Relaxed point defects in GaAlAg2O4 (P2/m)

Each is one defect in a periodic cell, named by the atoms that it adds and removes. Nearby atoms may have rearranged, and its site needn't be the most stable one. Unless it was free, the lattice is the bulk crystal's, which may come from another functional.

Ga in place of one O atom (Ag20Al10Ga11O39, charge +2, atomic moments summing to 0.7 μB), loosely relaxed in r2SCAN:
80
Lattice="6.7809 2.9302 -6.1663 -1.694 8.7907 6.1671 8.4797 2.9302 6.1686" pbc="T T T"
Ag 5.837 4.471 -3.102
Ag 8.501 5.804 -3.108
O 3.373 3.004 -1.066
O 5.994 4.417 -1.003
O 8.428 5.831 -0.982
O 5.985 7.341 -0.998
O 11.051 4.382 -0.904
Al 2.566 1.633 -0.229
Ga 5.107 2.981 -0.041
Al 2.534 4.441 -0.028
Al 7.63 4.39 0.023
Ga 10.161 5.846 0.006
Ga 5.082 5.872 -0.023
Ga 15.138 5.861 -0.033
Al 7.627 7.271 -0.018
Ga 5.072 8.781 0.008
O 1.769 2.919 0.917
O 4.176 4.386 0.948
O 6.859 8.797 0.919
O 9.193 10.293 0.868
O 6.767 2.92 0.998
O 9.255 4.406 1.031
O 1.752 5.84 0.964
O 6.82 5.857 0.973
O 11.922 5.881 0.961
O 4.185 7.321 0.972
O 9.27 7.339 0.965
O 14.34 7.331 0.967
O 11.896 8.8 0.957
O 4.174 10.257 0.97
Ga 8.281 11.685 1.938
Ag 4.24 4.454 3.047
Ag 1.701 5.804 3.018
Ag 11.851 5.878 3.018
Ag 6.834 2.987 3.077
Ag 9.315 4.379 3.113
Ag 6.774 5.892 3.077
Ag 4.24 7.32 3.052
Ag 9.304 7.257 3.066
Ag 1.625 8.751 3.075
Ag 6.8 8.837 3.059
Ag 11.922 8.777 3.065
Ag 4.093 10.183 3.059
Ag 11.844 11.718 3.073
Ag 4.436 1.694 3.184
Ag 9.53 10.005 3.208
Ag 6.311 11.71 3.181
O 4.294 4.375 5.146
O 1.684 5.77 5.098
O 4.272 7.301 5.144
O 6.697 2.929 5.165
O 9.376 4.333 5.243
O 6.728 5.863 5.18
O 9.365 7.316 5.167
O -0.795 7.388 5.238
O 1.523 8.791 5.201
O 6.713 8.799 5.184
O 11.813 8.814 5.166
O 4.256 10.28 5.16
O 11.813 11.73 5.194
O 9.359 10.253 5.288
O 6.7 11.711 5.291
Al 0.877 7.144 5.921
Ga 3.43 8.784 6.032
Al 5.914 4.403 6.138
Ga 3.418 5.808 6.119
Al 5.933 7.329 6.15
Ga 8.463 5.875 6.182
Ga 8.455 8.791 6.185
Al 5.929 10.254 6.2
Al 11.011 10.267 6.183
Ga 8.448 11.712 6.208
Al 10.99 13.171 6.177
O 5.092 8.783 7.112
O 2.399 10.197 7.067
O 7.563 7.323 7.152
O 7.547 10.233 7.202
O 10.23 11.72 7.177
Ag 7.637 7.347 9.245
Ag 7.595 10.245 9.281

Ga in place of one Ag atom (Ag19Al10Ga11O40, charge +2), relaxed in r2SCAN:
80
Lattice="6.7809 2.9302 -6.1663 -1.694 8.7907 6.1671 8.4797 2.9302 6.1686" pbc="T T T"
Ga 5.949 4.412 -3.087
Ag 8.464 5.846 -3.092
Ag 5.938 7.299 -3.09
O 5.981 4.387 -1.238
O 3.333 2.922 -0.988
O 11.09 4.414 -0.975
O 8.423 5.845 -1.011
O 5.981 7.314 -1.015
Al 2.541 1.452 0.013
Ga 5.07 2.893 -0.001
Al 2.55 4.406 -0.015
Al 7.662 4.389 -0.018
Ga 5.074 5.886 -0.007
Ga 10.174 5.859 0.004
Al 7.627 7.315 -0.02
Al 12.687 7.329 0.02
Ga 5.089 8.79 0.002
Ga 10.164 8.781 -0.008
Al 7.632 10.233 -0.004
Ga 5.105 11.69 0.002
O 6.809 2.967 0.918
O 4.228 4.392 0.925
O 6.807 5.812 0.914
O 1.757 2.936 0.989
O 9.278 4.394 0.985
O 1.767 5.861 0.967
O 11.927 5.873 1.011
O 4.187 7.332 0.982
O 9.259 7.306 0.976
O 6.829 8.764 0.975
O 11.923 8.785 1.005
O 9.269 10.239 0.985
O 4.197 10.266 1.011
O 6.827 11.71 1.001
O 14.374 7.331 1.234
Ag 4.253 1.471 3.093
Ag 6.789 2.949 3.085
Ag 4.253 4.396 3.06
Ag 9.316 4.395 3.106
Ag 6.782 5.839 3.082
Ag 1.707 5.863 3.072
Ag 11.888 5.876 3.093
Ag 4.245 7.323 3.087
Ag 9.318 7.317 3.074
Ag 1.692 8.789 3.093
Ag 6.787 8.767 3.081
Ag 11.897 8.783 3.084
Ag 4.241 10.284 3.088
Ag 9.33 10.254 3.081
Ag 6.762 11.725 3.083
O 4.291 4.392 5.181
O 9.342 4.396 5.241
O 1.641 5.847 5.174
O -0.791 7.314 5.18
O 4.304 7.312 5.191
O 9.391 7.338 5.172
O 1.632 8.788 5.2
O 6.739 8.779 5.187
O 11.832 8.8 5.165
O 4.285 10.253 5.166
O 9.391 10.271 5.176
O 6.735 11.725 5.163
O 11.829 11.745 5.194
O 6.763 2.978 5.254
O 6.761 5.821 5.25
Ga 8.501 5.896 6.163
Al 5.939 7.327 6.178
Ga 3.391 8.773 6.172
Ga 8.492 8.809 6.157
Al 5.939 10.253 6.156
Al 11.024 10.276 6.17
Ga 8.497 11.726 6.175
Al 11.029 13.195 6.189
O 5.142 8.8 7.148
O 7.574 10.266 7.143
O 7.594 7.327 7.168
O 2.486 10.242 7.159
O 10.237 11.732 7.159
Ag 7.633 10.257 9.245
Ag 5.093 8.813 9.254

Ga in place of one Ag atom (Ag19Al10Ga11O40, charge +1, atomic moments summing to 0.9 μB), loosely relaxed in r2SCAN:
80
Lattice="6.7809 2.9302 -6.1663 -1.694 8.7907 6.1671 8.4797 2.9302 6.1686" pbc="T T T"
Ga 5.944 4.412 -3.083
Ag 8.447 5.837 -3.088
Ag 5.937 7.285 -3.086
O 5.982 4.391 -1.062
O 3.342 2.932 -0.982
O 11.08 4.402 -0.981
O 8.422 5.854 -0.99
O 5.985 7.318 -0.994
Al 2.548 1.461 0.001
Ga 5.085 2.919 0.002
Al 2.544 4.397 -0.003
Al 7.639 4.392 -0.005
Ga 5.085 5.866 0.003
Ga 10.175 5.86 0.001
Al 7.63 7.323 -0.006
Al 12.712 7.326 0.005
Ga 5.089 8.79 0
Al 7.631 10.247 -0.002
Ga 5.093 11.712 -0.001
O 1.751 2.927 0.981
O 6.829 2.942 0.959
O 4.199 4.393 0.968
O 9.276 4.395 0.981
O 6.827 5.842 0.959
O 1.755 5.859 0.974
O 11.928 5.864 0.99
O 4.188 7.327 0.982
O 9.27 7.318 0.981
O 6.833 8.781 0.978
O 11.927 8.786 0.992
O 9.274 10.25 0.984
O 4.19 10.26 0.993
O 6.833 11.719 0.984
O 14.369 7.324 1.064
Ag 6.789 2.935 3.084
Ag 4.238 4.393 3.079
Ag 9.333 4.395 3.087
Ag 1.7 5.858 3.079
Ag 6.783 5.856 3.083
Ag 11.905 5.882 3.088
Ag 4.242 7.332 3.085
Ag 9.328 7.323 3.08
Ag 1.698 8.793 3.085
Ag 6.785 8.786 3.082
Ag 11.904 8.777 3.088
Ag 4.243 10.297 3.084
Ag 9.329 10.255 3.081
Ag 6.754 11.735 3.08
O 6.744 2.947 5.208
O 4.295 4.394 5.184
O 9.372 4.395 5.199
O 6.745 5.846 5.207
O 1.645 5.855 5.184
O -0.792 7.322 5.181
O 4.299 7.321 5.187
O 9.384 7.326 5.179
O 1.644 8.79 5.191
O 6.736 8.787 5.188
O 11.826 8.791 5.184
O 4.294 10.258 5.175
O 9.384 10.26 5.178
O 6.732 11.723 5.176
O 11.824 11.727 5.19
Ga 3.392 5.856 6.165
Ga 8.488 5.868 6.165
Al 5.939 7.325 6.17
Ga 3.395 8.786 6.166
Ga 8.486 8.795 6.162
Al 5.939 10.254 6.164
Al 11.024 10.262 6.168
Ga 8.487 11.723 6.168
Al 11.026 13.188 6.172
O 5.143 8.792 7.146
O 7.58 10.258 7.145
O 10.232 11.725 7.149
O 7.586 7.323 7.156
O 2.494 10.251 7.153
Ag 7.635 10.247 9.247
Ag 5.093 8.795 9.251
Ag 2.55 10.256 9.253

Al in place of one O atom (Ag20Al11Ga10O39, charge +1), loosely relaxed in r2SCAN:
80
Lattice="6.7809 2.9302 -6.1663 -1.694 8.7907 6.1671 8.4797 2.9302 6.1686" pbc="T T T"
Ag 6.158 4.419 -3.093
Ag 8.317 6.264 -2.816
O 3.489 2.921 -1.103
O 11.109 4.385 -1.039
O 6.051 4.41 -0.941
O 6.028 7.339 -0.949
O 8.445 5.886 -0.762
Al 2.463 1.513 -0.627
Al 2.593 4.406 -0.068
Ga 5.183 2.968 0.006
Ga 5.126 5.862 0.008
Ga 10.218 5.855 -0.031
Ga 5.114 8.785 0.03
Al 7.677 4.406 0.058
Al 7.663 7.339 0.095
O 1.851 2.768 0.661
O 4.178 4.337 0.946
O 11.954 5.86 0.928
O 14.408 7.325 0.913
O 6.876 2.934 1.029
O 9.353 4.379 0.966
O 1.794 5.821 0.96
O 4.207 7.306 0.998
O 9.333 7.38 1.023
O 6.863 8.823 1.009
O 11.955 8.787 0.977
O 4.204 10.253 0.985
O 9.263 10.292 0.983
O 6.82 5.865 1.053
Al 2.094 1.563 1.924
Ag 9.302 4.395 2.96
Ag 11.998 5.915 2.977
Ag 1.739 8.813 3.017
Ag 6.787 2.913 3.099
Ag 4.207 4.326 3.063
Ag 6.75 5.81 3.107
Ag 1.726 5.986 3.07
Ag 4.259 7.303 3.112
Ag 9.389 7.324 3.085
Ag 6.82 8.64 3.112
Ag 11.931 8.781 3.071
Ag 4.224 10.21 3.115
Ag 9.37 10.233 3.089
Ag 14.357 10.303 3.099
Ag 11.909 11.716 3.11
Ag 6.746 11.322 3.249
O 9.256 4.366 4.986
O 1.715 8.837 5.149
O 6.73 2.916 5.167
O 4.301 4.414 5.164
O 1.665 5.885 5.195
O 6.713 5.872 5.176
O -0.754 7.346 5.205
O 9.413 7.309 5.169
O 4.305 7.359 5.221
O 6.761 8.789 5.214
O 11.867 8.784 5.171
O 9.415 10.228 5.184
O 11.869 11.706 5.194
O 4.293 10.252 5.266
O 6.751 11.698 5.308
Al 5.94 4.395 6.143
Ga 8.44 5.868 6.084
Ga 8.531 11.724 6.129
Al 11.026 13.169 6.119
Ga 3.42 5.873 6.161
Al 0.88 7.332 6.154
Al 5.956 7.328 6.179
Ga 8.516 8.783 6.187
Al 11.061 10.241 6.157
Al 5.999 10.252 6.248
Ga 3.446 8.808 6.277
O 0.081 8.914 7.039
O 7.625 7.301 7.145
O 10.266 11.706 7.11
O 5.219 8.781 7.185
O 7.653 10.234 7.188
Ag 2.698 10.198 8.95
Ag 7.664 10.271 9.274
Ga 6.74 11.697 12.286

Al in place of one O atom (Ag20Al11Ga10O39, charge +3), loosely relaxed in r2SCAN:
80
Lattice="6.7809 2.9302 -6.1663 -1.694 8.7907 6.1671 8.4797 2.9302 6.1686" pbc="T T T"
Ag 5.946 4.402 -3.124
Ag 10.824 4.394 -3.061
O 6.038 4.427 -1.027
O 8.446 5.897 -1.009
O 5.993 7.343 -0.991
O 3.338 2.836 -0.931
O 11.059 4.392 -0.918
Ga 5.073 3.059 -0.221
Al 2.345 1.464 -0.116
Al 7.673 4.466 -0.063
Al 2.53 4.398 0.032
Ga 15.216 5.843 0.016
Ga 5.094 5.893 0.001
Ga 10.183 5.866 0.011
Al 7.636 7.347 -0.012
Al 12.699 7.321 0.024
Ga 5.088 8.796 0.017
Ga 10.173 8.76 0.015
Al 7.609 10.252 0.018
O 4.217 4.35 0.947
O 6.775 2.821 1
O 1.754 2.893 0.961
O 9.233 4.383 0.97
O 1.754 5.841 0.998
O 6.84 5.847 0.955
O 11.908 5.871 1.019
O 4.195 7.308 0.986
O 9.264 7.327 0.991
O 14.359 7.341 0.977
O 6.839 8.804 0.978
O 11.92 8.817 0.986
O 4.186 10.248 1.004
O 9.293 10.301 0.954
O 6.839 11.755 0.957
Ag 9.371 4.453 3.038
Ag 6.738 11.716 3.049
Ag 1.69 2.954 3.059
Ag -0.768 4.362 3.078
Ag 4.263 4.37 3.077
Ag 11.877 5.837 3.099
Ag 1.716 5.873 3.099
Ag 6.791 5.942 3.058
Ag 4.255 7.296 3.056
Ag 9.328 7.353 3.093
Ag 11.871 8.705 3.09
Ag 1.688 8.789 3.096
Ag 6.794 8.806 3.065
Ag 4.224 10.234 3.079
Ag 9.347 10.284 3.081
Ag 6.94 3.179 3.229
Ag 12.046 11.464 3.233
O 9.278 4.393 5.121
O 4.296 4.396 5.189
O 6.723 5.848 5.167
O 1.655 5.899 5.194
O -0.8 7.345 5.183
O 4.339 7.294 5.154
O 9.385 7.31 5.197
O 6.713 8.766 5.172
O 11.827 8.76 5.196
O 1.636 8.881 5.23
O 4.236 10.25 5.219
O 9.376 10.248 5.194
O 6.708 11.749 5.159
O 6.701 2.917 5.259
O 11.81 11.711 5.263
Ga 3.367 8.659 5.945
Al 6.044 10.259 5.999
Al 5.965 7.275 6.13
Ga 8.441 5.87 6.15
Ga 8.502 8.785 6.175
Al 11.019 10.242 6.197
Ga 8.504 11.725 6.193
Al 10.999 13.176 6.209
O 7.56 7.343 7.148
O 7.557 10.256 7.124
O 5.092 8.884 7.173
O 10.221 11.697 7.185
Al 4.237 10.245 7.955
Ag 7.631 10.258 9.243

Al in place of one O atom (Ag20Al11Ga10O39, charge +2, atomic moments summing to 0.7 μB), loosely relaxed in r2SCAN:
80
Lattice="6.7809 2.9302 -6.1663 -1.694 8.7907 6.1671 8.4797 2.9302 6.1686" pbc="T T T"
Ag 6.1 4.419 -3.114
O 3.473 2.925 -1.08
O 6.06 4.431 -0.99
O 11.109 4.383 -0.988
O 6.032 7.352 -0.966
O 8.452 5.882 -0.832
Al 2.457 1.517 -0.623
Al 2.594 4.419 -0.053
Ga 5.192 3.017 -0.046
Al 7.677 4.414 0.037
Ga 5.127 5.883 -0.01
Ga 10.217 5.855 -0.021
Ga 5.115 8.792 0.024
Al 7.662 7.336 0.072
O 1.859 2.771 0.741
O 4.199 4.344 0.937
O 11.959 5.868 0.942
O 14.421 7.326 0.935
O 6.876 11.827 0.906
O 6.845 2.936 1.015
O 9.33 4.385 0.962
O 1.792 5.821 0.971
O 6.828 5.862 1.023
O 4.21 7.312 0.984
O 9.322 7.36 1.014
O 6.867 8.818 1.01
O 11.952 8.786 0.974
O 4.209 10.255 0.993
O 9.283 10.302 0.974
Al 2.255 1.512 1.92
Ag 9.299 4.399 2.967
Ag 11.971 5.917 2.99
Ag 1.728 8.812 3.027
Ag 6.794 2.923 3.095
Ag 4.231 4.343 3.059
Ag 6.767 5.812 3.092
Ag 1.725 5.997 3.074
Ag 4.269 7.292 3.08
Ag 9.383 7.325 3.089
Ag 6.818 8.637 3.112
Ag 11.915 8.788 3.069
Ag 4.198 10.204 3.117
Ag 9.364 10.246 3.088
Ag 11.9 11.714 3.105
Ag 6.707 11.321 3.247
Ag 1.55 3.333 3.287
O 9.261 4.374 5.007
O 6.735 2.919 5.171
O 4.305 4.402 5.162
O 1.67 5.887 5.193
O 6.725 5.864 5.173
O 4.324 7.32 5.183
O 9.421 7.298 5.187
O -0.746 7.356 5.212
O 1.722 8.846 5.168
O 6.749 8.789 5.216
O 11.863 8.788 5.17
O 9.405 10.229 5.188
O 11.863 11.715 5.192
O 4.25 10.251 5.283
O 6.736 11.695 5.297
Al 5.943 4.394 6.143
Ga 8.442 5.866 6.093
Ga 8.522 11.717 6.148
Al 11.031 13.171 6.143
Ga 3.422 5.849 6.16
Al 0.883 7.32 6.166
Al 5.964 7.315 6.176
Ga 3.472 8.73 6.176
Ga 8.511 8.786 6.188
Al 11.057 10.248 6.155
Al 5.982 10.249 6.253
O 10.263 11.701 7.125
O 7.623 7.302 7.15
O 5.177 8.776 7.174
O 7.632 10.236 7.192
Ag 2.714 10.22 9.115
Ag 7.572 7.383 9.261
Ag 7.657 10.275 9.28
Ga 6.742 11.697 12.294

Al in place of one Ag atom (Ag19Al11Ga10O40, charge +2), loosely relaxed in r2SCAN:
80
Lattice="6.7809 2.9302 -6.1663 -1.694 8.7907 6.1671 8.4797 2.9302 6.1686" pbc="T T T"
Al 5.939 4.399 -3.085
Ag 8.458 5.84 -3.092
Ag 5.937 7.289 -3.088
O 5.977 4.389 -1.292
O 3.332 2.922 -0.992
O 11.09 4.413 -0.976
O 8.425 5.846 -1.011
O 5.982 7.317 -1.015
Al 2.543 1.453 0.013
Ga 5.075 2.903 -0.022
Al 2.551 4.406 -0.016
Al 7.657 4.389 -0.029
Ga 5.076 5.88 -0.024
Ga 10.175 5.86 0.001
Al 7.628 7.316 -0.02
Al 12.695 7.329 0.028
Ga 5.088 8.79 0.001
Ga 10.165 8.784 -0.007
Al 7.634 10.238 -0.002
Ga 5.101 11.7 0.024
O 6.807 2.97 0.911
O 4.232 4.392 0.919
O 6.805 5.81 0.907
O 1.76 2.937 0.989
O 9.276 4.395 0.985
O 1.766 5.86 0.966
O 11.926 5.873 1.011
O 4.191 7.328 0.977
O 9.261 7.308 0.976
O 6.83 8.766 0.973
O 11.923 8.785 1.005
O 9.271 10.242 0.987
O 4.194 10.263 1.014
O 6.829 11.712 1.005
O 14.375 7.327 1.291
Ag 4.252 1.471 3.089
Ag 6.788 2.946 3.085
Ag 4.253 4.394 3.058
Ag 9.318 4.394 3.109
Ag 6.782 5.84 3.08
Ag 1.704 5.861 3.072
Ag 11.894 5.878 3.092
Ag 4.244 7.323 3.084
Ag 9.32 7.319 3.077
Ag 1.693 8.79 3.092
Ag 6.786 8.772 3.08
Ag 11.903 8.779 3.084
Ag 4.241 10.291 3.087
Ag 9.33 10.255 3.084
Ag 6.757 11.732 3.083
O 4.294 4.395 5.183
O 9.341 4.396 5.247
O 1.641 5.849 5.177
O -0.793 7.322 5.189
O 4.305 7.314 5.19
O 9.388 7.329 5.179
O 1.633 8.79 5.197
O 6.739 8.779 5.187
O 11.829 8.798 5.162
O 4.288 10.252 5.161
O 9.389 10.268 5.181
O 6.736 11.724 5.163
O 11.828 11.745 5.194
O 6.765 2.979 5.258
O 6.765 5.819 5.254
Ga 8.497 5.887 6.183
Al 5.94 7.326 6.178
Ga 3.389 8.776 6.172
Ga 8.489 8.805 6.159
Al 5.939 10.253 6.156
Al 11.026 10.274 6.168
Ga 8.494 11.728 6.175
Al 11.029 13.195 6.186
O 5.14 8.8 7.146
O 7.574 10.266 7.144
O 7.592 7.327 7.172
O 2.492 10.251 7.154
O 10.236 11.731 7.157
Ag 5.092 8.807 9.253
Ag 7.633 10.255 9.251

Al in place of one Ag atom (Ag19Al11Ga10O40, charge +1, atomic moments summing to 0.7 μB), loosely relaxed in r2SCAN:
80
Lattice="6.7809 2.9302 -6.1663 -1.694 8.7907 6.1671 8.4797 2.9302 6.1686" pbc="T T T"
Al 5.938 4.396 -3.084
Ag 8.449 5.839 -3.087
Ag 5.937 7.285 -3.087
O 5.98 4.393 -1.214
O 3.334 2.925 -0.985
O 11.085 4.405 -0.981
O 8.429 5.854 -0.991
O 5.986 7.326 -0.998
Al 2.547 1.459 0.009
Ga 5.083 2.916 -0.026
Al 2.545 4.399 -0.01
Al 7.648 4.392 -0.025
Ga 5.083 5.872 -0.029
Ga 10.175 5.86 0.002
Al 7.628 7.32 -0.009
Al 12.704 7.327 0.025
Ga 5.088 8.79 0
Al 7.632 10.245 -0.003
Ga 5.094 11.709 0.025
O 6.814 2.963 0.929
O 4.222 4.395 0.933
O 6.812 5.82 0.928
O 1.759 2.934 0.983
O 9.275 4.395 0.987
O 1.759 5.86 0.974
O 11.922 5.865 0.991
O 4.189 7.326 0.978
O 9.265 7.315 0.981
O 6.834 8.775 0.978
O 11.92 8.788 0.991
O 9.274 10.248 0.983
O 4.19 10.255 0.996
O 6.837 11.714 0.988
O 14.373 7.326 1.214
Ag 4.246 1.468 3.084
Ag 6.787 2.942 3.083
Ag 4.245 4.393 3.062
Ag 9.325 4.395 3.105
Ag 6.783 5.845 3.082
Ag 1.7 5.857 3.078
Ag 11.903 5.881 3.088
Ag 4.244 7.33 3.081
Ag 9.326 7.321 3.082
Ag 1.698 8.793 3.087
Ag 6.785 8.782 3.082
Ag 11.902 8.775 3.085
Ag 4.244 10.296 3.084
Ag 9.329 10.255 3.082
Ag 6.757 11.736 3.082
O 6.758 2.969 5.237
O 4.295 4.394 5.18
O 9.351 4.395 5.232
O 6.759 5.826 5.236
O 1.645 5.854 5.183
O -0.793 7.325 5.186
O 4.302 7.319 5.185
O 9.384 7.325 5.181
O 1.64 8.79 5.191
O 6.736 8.784 5.187
O 11.82 8.796 5.179
O 4.294 10.251 5.173
O 9.384 10.262 5.182
O 6.739 11.721 5.177
O 11.823 11.734 5.19
Ga 3.39 5.854 6.162
Ga 8.49 5.873 6.191
Al 5.94 7.324 6.173
Ga 3.394 8.784 6.168
Ga 8.487 8.796 6.161
Al 5.939 10.254 6.161
Al 11.025 10.265 6.169
Ga 8.488 11.725 6.173
Al 11.028 13.191 6.175
O 5.143 8.795 7.146
O 7.577 10.26 7.148
O 7.586 7.33 7.158
O 2.496 10.254 7.151
O 10.233 11.726 7.152
Ag 5.093 8.797 9.252
Ag 7.634 10.249 9.252
